Relaxed structures: Ge0.875Sn0.125/Si0.96875Sn0.03125 on Si0.375Ge0.625(001)

Each layer is strained to the substrate's lattice, and an alloy is one quasirandom cell.

A superlattice of the two layers (Ge43Si47Sn6), relaxed in r2SCAN:
96
Lattice="7.8743 0 0 0 7.8743 0 0 0 33.9059" pbc="T T T"
Ge 3.963 3.936 0.735
Ge 7.851 3.963 0.705
Ge 7.871 7.843 0.714
Ge 3.948 7.871 0.744
Ge 1.955 3.964 2.115
Ge 5.923 3.949 2.201
Ge 1.958 7.844 2.166
Ge 5.925 7.853 2.193
Ge 1.887 1.994 3.503
Ge 5.995 1.962 3.604
Ge 1.983 5.874 3.626
Ge 5.898 5.902 3.678
Ge 0.054 1.989 5.075
Sn 3.892 1.983 5.089
Ge 0.027 5.882 5.075
Ge 3.916 5.873 5.136
Ge 0.106 7.864 6.471
Ge 0.029 3.947 6.566
Ge 3.812 7.794 6.598
Ge 3.923 3.995 6.693
Sn 5.934 0.05 8.013
Ge 5.95 3.916 8.034
Ge 1.937 3.97 8.115
Ge 1.918 7.832 8.101
Ge 1.889 1.962 9.502
Ge 6.004 2.065 9.578
Ge 1.945 5.904 9.63
Sn 5.902 5.84 9.726
Ge 0.031 1.989 11.085
Sn 3.925 1.985 11.091
Ge 0.105 5.894 11.193
Ge 3.811 5.891 11.216
Ge 0.024 0.009 12.564
Ge 0.051 3.934 12.595
Ge 3.886 3.993 12.71
Ge 3.913 7.819 12.679
Ge 5.942 3.973 14.03
Ge 5.942 7.84 14.04
Ge 1.929 3.944 14.137
Ge 1.93 7.872 14.093
Ge 5.991 1.975 15.419
Ge 1.878 1.96 15.512
Ge 5.934 5.9 15.538
Ge 1.941 5.917 15.573
Sn 3.963 1.972 16.998
Ge 7.844 1.971 16.997
Ge 3.949 5.905 16.99
Ge 7.862 5.906 17.03
Si 7.851 0.004 18.396
Si 7.864 3.935 18.411
Si 3.944 4.032 18.481
Si 3.96 7.78 18.466
Si 1.954 7.86 19.715
Si 1.953 3.954 19.77
Si 5.919 3.958 19.791
Si 5.92 7.855 19.793
Si 1.971 1.938 21.06
Si 5.903 1.969 21.115
Si 1.943 5.938 21.093
Si 5.929 5.906 21.154
Si 0.025 1.946 22.429
Si 3.912 1.947 22.432
Si 3.91 5.928 22.434
Si 0.025 5.927 22.476
Si 0.121 3.927 23.729
Si 3.817 3.937 23.715
Si 0.005 0.009 23.834
Si 3.932 0.001 23.821
Si 1.971 0.003 25.174
Si 5.904 0.003 25.181
Si 1.972 3.933 25.167
Sn 5.903 3.934 25.173
Si 1.972 1.965 26.522
Si 1.97 5.909 26.518
Si 5.904 1.85 26.628
Si 5.907 6.024 26.624
Si 0.025 1.945 27.904
Si 3.915 1.945 27.904
Si 0.024 5.928 27.905
Si 3.915 5.928 27.904
Si 0.004 3.935 29.222
Si 3.936 3.933 29.218
Si 0.035 0 29.266
Si 3.904 0.002 29.262
Si 1.973 0.001 30.627
Si 5.904 0.003 30.558
Si 1.973 3.933 30.571
Si 5.904 3.932 30.559
Si 1.97 1.978 31.942
Si 5.908 1.964 31.909
Si 1.979 5.892 31.927
Si 5.899 5.907 31.888
Si 7.862 5.902 33.213
Si 3.95 1.968 33.261
Si 7.866 1.968 33.262
Si 3.953 5.902 33.256
